Relaxed structures: P2/c ZnWO4(010) on Pnnm PtO2(100)

2 cells of ZnWO4(010) on 3 of PtO2(100), with [100] along [010]; the film is strained by −2.7% and −3.8% in the plane and +3.9% along its normal. The learned potential PET-MAD placed the film on the substrate, for up to three pairs of terminations. DFT then relaxed up to 6 Å on each side of the interface, with the rest of the substrate held and the rest of the film rigid, and the same atoms of each slab alone.

The interface (124 O, 30 Pt, 16 W and 16 Zn atoms), relaxed in r2SCAN+rVV10:
186
Lattice="0 4.5249 0 -9.463 0 0 0 0 60.48" pbc="T T F"
O -6.309 1.444 7.471
O -3.154 1.444 7.471
O 0 1.444 7.471
Pt -7.889 2.271 8.316
Pt -4.734 2.271 8.316
Pt -1.58 2.271 8.316
O -6.31 3.373 8.934
O -3.156 3.373 8.934
O -0.002 3.373 8.934
O -7.885 1.1 9.909
O -4.73 1.1 9.909
O -1.576 1.1 9.909
Pt -6.308 4.524 10.55
Pt -3.153 4.524 10.55
Pt 0.001 4.524 10.55
O -7.884 3.445 11.201
O -4.73 3.445 11.201
O -1.576 3.445 11.201
O -9.461 1.188 12.164
O -6.307 1.188 12.164
O -3.153 1.188 12.164
Pt -7.886 2.262 12.809
Pt -4.731 2.262 12.809
Pt -1.577 2.262 12.809
O -6.309 3.347 13.438
O -3.154 3.347 13.438
O 0 3.347 13.438
O -7.886 1.085 14.43
O -4.731 1.085 14.43
O -1.577 1.085 14.43
Pt -6.309 0 15.06
Pt -3.154 0 15.06
Pt 0 0 15.06
O -7.886 3.44 15.689
O -4.731 3.44 15.689
O -1.577 3.44 15.689
O -6.309 1.178 16.681
O -3.154 1.178 16.681
O 0 1.178 16.681
Pt -7.886 2.262 17.31
Pt -4.731 2.262 17.31
Pt -1.577 2.262 17.31
O -6.309 3.347 17.939
O -3.154 3.347 17.939
O 0 3.347 17.939
O -7.886 1.085 18.932
O -4.731 1.085 18.932
O -1.577 1.085 18.932
Pt -6.309 0 19.561
Pt -3.154 0 19.561
Pt 0 0 19.561
O -7.886 3.44 20.19
O -4.731 3.44 20.19
O -1.577 3.44 20.19
O -6.309 1.178 21.182
O -3.154 1.178 21.182
O 0 1.178 21.182
Pt -7.886 2.262 21.812
Pt -4.731 2.262 21.812
Pt -1.577 2.262 21.812
O -6.309 3.347 22.441
O -3.154 3.347 22.441
O 0 3.347 22.441
O -7.886 1.085 23.433
O -4.731 1.085 23.433
O -1.577 1.085 23.433
Pt -6.311 0.001 24.049
Pt -3.149 0.006 24.052
Pt -0.004 4.523 24.057
O -7.893 3.442 24.688
O -1.576 3.439 24.683
O -4.727 3.454 24.659
O -6.309 1.179 25.666
O -3.142 1.204 25.664
O -0.011 1.165 25.689
Pt -7.91 2.243 26.312
Pt -4.721 2.28 26.27
Pt -1.561 2.265 26.329
O -6.332 3.33 26.84
O -3.119 3.421 26.846
O -0.012 3.372 26.94
O -7.886 1.07 27.946
O -4.757 1.11 27.862
O -1.522 1.116 28.001
Pt -6.272 4.493 28.388
Pt -3.188 4.52 28.481
Pt -9.423 4.448 28.613
O -4.722 3.45 28.966
O -7.76 3.448 29.281
O -1.692 3.522 29.284
O -9.047 0.735 30.426
O -3.559 0.628 30.529
O -5.541 2.46 30.915
Zn -7.109 3.672 31.118
Zn -2.263 3.724 31.213
O -0.476 2.998 31.297
W -4.57 1.4 31.872
W -9.379 1.525 32
O -6.038 0.28 32.329
O -1.453 0.539 32.46
O -7.743 2.37 32.45
O -3.175 2.528 32.456
O -8.472 0.339 33.52
O -3.742 0.394 33.572
O -5.454 2.336 33.625
O -0.729 2.416 33.772
W -6.961 1.373 34.08
W -2.259 1.405 34.15
Zn -4.619 3.667 34.888
Zn -9.315 3.718 34.965
O -6.264 0.164 35.21
O -7.729 2.487 35.233
O -1.541 0.234 35.281
O -3.04 2.561 35.27
O -8.627 0.223 36.712
O -3.896 0.223 36.712
O -5.364 2.521 36.709
O -0.633 2.521 36.709
Zn -7 3.629 37.022
Zn -2.268 3.629 37.022
W -9.365 1.37 37.866
W -4.634 1.37 37.866
O -6.136 0.347 38.346
O -1.405 0.347 38.346
O -7.862 2.393 38.351
O -3.131 2.393 38.351
O -8.502 0.346 39.534
O -3.77 0.346 39.534
O -5.496 2.392 39.531
O -0.764 2.392 39.531
W -7 1.37 40.015
W -2.268 1.37 40.015
Zn -9.364 3.63 40.859
Zn -4.633 3.63 40.859
O -6.261 0.222 41.169
O -1.53 0.222 41.169
O -7.73 2.52 41.173
O -2.998 2.52 41.173
O -8.627 0.223 42.623
O -3.896 0.223 42.623
O -5.364 2.521 42.621
O -0.633 2.521 42.621
Zn -7 3.629 42.934
Zn -2.268 3.629 42.934
W -9.365 1.37 43.778
W -4.634 1.37 43.778
O -6.136 0.347 44.257
O -1.405 0.347 44.257
O -7.862 2.393 44.263
O -3.131 2.393 44.263
O -8.502 0.346 45.446
O -3.77 0.346 45.446
O -5.496 2.392 45.443
O -0.764 2.392 45.443
W -7 1.37 45.927
W -2.268 1.37 45.927
Zn -9.364 3.63 46.77
Zn -4.633 3.63 46.77
O -6.261 0.222 47.08
O -1.53 0.222 47.08
O -7.73 2.52 47.085
O -2.998 2.52 47.085
O -8.62 0.216 48.526
O -3.888 0.216 48.526
O -5.376 2.53 48.525
O -0.645 2.53 48.525
Zn -7.001 3.631 48.864
Zn -2.269 3.631 48.864
W -9.364 1.371 49.66
W -4.633 1.371 49.66
O -6.119 0.352 50.172
O -1.387 0.352 50.172
O -7.881 2.392 50.176
O -3.15 2.392 50.176
O -8.459 0.338 51.33
O -3.728 0.338 51.33
O -5.541 2.402 51.33
O -0.809 2.402 51.33
W -6.999 1.369 51.898
W -2.267 1.369 51.898
Zn -9.365 3.632 52.498
Zn -4.633 3.632 52.498
O -6.116 0.275 52.994
O -1.385 0.275 52.994
O -7.88 2.465 52.995
O -3.148 2.465 52.995

The strained slab of P2/c ZnWO4(010) alone (64 O, 16 W and 16 Zn atoms), relaxed in r2SCAN+rVV10:
96
Lattice="0 4.5249 0 -9.463 0 0 0 0 35.84" pbc="T T F"
O -8.498 0.297 6.822
O -3.767 0.297 6.822
O -5.509 2.498 6.821
O -0.777 2.498 6.821
Zn -7.003 3.66 7.309
Zn -2.272 3.66 7.309
W -9.369 1.398 7.921
W -4.638 1.398 7.921
O -6.102 0.367 8.485
O -1.371 0.367 8.485
O -7.905 2.428 8.485
O -3.174 2.428 8.485
O -8.493 0.381 9.636
O -3.761 0.381 9.636
O -5.513 2.414 9.635
O -0.782 2.414 9.635
W -7.003 1.397 10.149
W -2.272 1.397 10.149
Zn -9.369 3.659 10.946
Zn -4.638 3.659 10.946
O -6.257 0.242 11.285
O -1.526 0.242 11.285
O -7.747 2.554 11.286
O -3.016 2.554 11.286
O -8.632 0.249 12.735
O -3.901 0.249 12.735
O -5.369 2.547 12.733
O -0.638 2.547 12.733
Zn -7.005 3.655 13.046
Zn -2.273 3.655 13.046
W -9.37 1.397 13.89
W -4.638 1.397 13.89
O -6.141 0.373 14.369
O -1.409 0.373 14.369
O -7.867 2.419 14.375
O -3.135 2.419 14.375
O -8.506 0.373 15.558
O -3.775 0.373 15.558
O -5.5 2.418 15.555
O -0.769 2.418 15.555
W -7.004 1.396 16.039
W -2.273 1.396 16.039
Zn -9.369 3.656 16.882
Zn -4.638 3.656 16.882
O -6.266 0.249 17.192
O -1.534 0.249 17.192
O -7.734 2.546 17.197
O -3.003 2.546 17.197
O -8.632 0.249 18.647
O -3.901 0.249 18.647
O -5.369 2.547 18.645
O -0.638 2.547 18.645
Zn -7.005 3.655 18.958
Zn -2.273 3.655 18.958
W -9.37 1.397 19.802
W -4.638 1.397 19.802
O -6.141 0.373 20.281
O -1.409 0.373 20.281
O -7.867 2.419 20.287
O -3.135 2.419 20.287
O -8.506 0.373 21.469
O -3.775 0.373 21.469
O -5.5 2.418 21.467
O -0.769 2.418 21.467
W -7.004 1.396 21.95
W -2.273 1.396 21.95
Zn -9.369 3.656 22.794
Zn -4.638 3.656 22.794
O -6.266 0.249 23.104
O -1.534 0.249 23.104
O -7.734 2.546 23.108
O -3.003 2.546 23.108
O -8.624 0.242 24.549
O -3.893 0.242 24.549
O -5.381 2.556 24.549
O -0.649 2.556 24.549
Zn -7.005 3.657 24.887
Zn -2.274 3.657 24.887
W -9.369 1.397 25.684
W -4.638 1.397 25.684
O -6.124 0.378 26.195
O -1.392 0.378 26.195
O -7.886 2.418 26.199
O -3.155 2.418 26.199
O -8.464 0.365 27.354
O -3.732 0.365 27.354
O -5.545 2.428 27.354
O -0.814 2.428 27.354
W -7.003 1.395 27.922
W -2.272 1.395 27.922
Zn -9.369 3.658 28.522
Zn -4.638 3.658 28.522
O -6.121 0.302 29.018
O -1.389 0.302 29.018
O -7.884 2.491 29.018
O -3.153 2.491 29.018
